Relaxed structures: Sc2CuS3Se

In Sc2CuS3Se, one Se atom in 4 was replaced by As, Br or Sb. All runs used one cell of 28 atoms, in which the atoms and the lattice relaxed.

As substituting for Se in Sc2CuS3Se (P-6m2), 1 in 4, spin-polarized, relaxed in PBE+D3(BJ) (VASP):
{"group": "P-6m2", "cell": {"a": 7.51, "c": 11.797}, "sites": [["As", "1a", 0, 0, 0], ["Cu", "1d", "1/3", "2/3", 0.5], ["Cu", "3k", 0.3335, 0.1668, 0.5], ["S", "1b", 0, 0, 0.5], ["S", "2h", "1/3", "2/3", 0.2501], ["S", "3k", 0.0005, 0.5002, 0.5], ["S", "6n", 0.3344, 0.1672, 0.254], ["Sc", "2i", "2/3", "1/3", 0.1528], ["Sc", "6n", 0.1646, 0.3293, 0.1498], ["Se", "3j", 0.5008, 0.0016, 0]]}

Br substituting for Se in Sc2CuS3Se (P-6m2), 1 in 4, spin-polarized, relaxed in PBE+D3(BJ) (VASP):
{"group": "P-6m2", "cell": {"a": 7.51, "c": 11.931}, "sites": [["Br", "1a", 0, 0, 0], ["Cu", "1d", "1/3", "2/3", 0.5], ["Cu", "3k", 0.333, 0.1665, 0.5], ["S", "1b", 0, 0, 0.5], ["S", "2h", "1/3", "2/3", 0.2618], ["S", "3k", 0.5006, 0.0012, 0.5], ["S", "6n", 0.3326, 0.1663, 0.2487], ["Sc", "2i", "2/3", "1/3", 0.1495], ["Sc", "6n", 0.1721, 0.3442, 0.1569], ["Se", "3j", 0.0049, 0.5024, 0]]}

Sb substituting for Se in Sc2CuS3Se (P-6m2), 1 in 4, spin-polarized, relaxed in PBE+D3(BJ) (VASP):
{"group": "P-6m2", "cell": {"a": 7.529, "c": 11.978}, "sites": [["Cu", "1d", "1/3", "2/3", 0.5], ["Cu", "3k", 0.3335, 0.1667, 0.5], ["S", "1b", 0, 0, 0.5], ["S", "2h", "1/3", "2/3", 0.2582], ["S", "3k", 0.5002, 0.0004, 0.5], ["S", "6n", 0.337, 0.1685, 0.2517], ["Sb", "1a", 0, 0, 0], ["Sc", "2i", "2/3", "1/3", 0.1504], ["Sc", "6n", 0.1693, 0.3385, 0.1554], ["Se", "3j", 0.0026, 0.5013, 0]]}
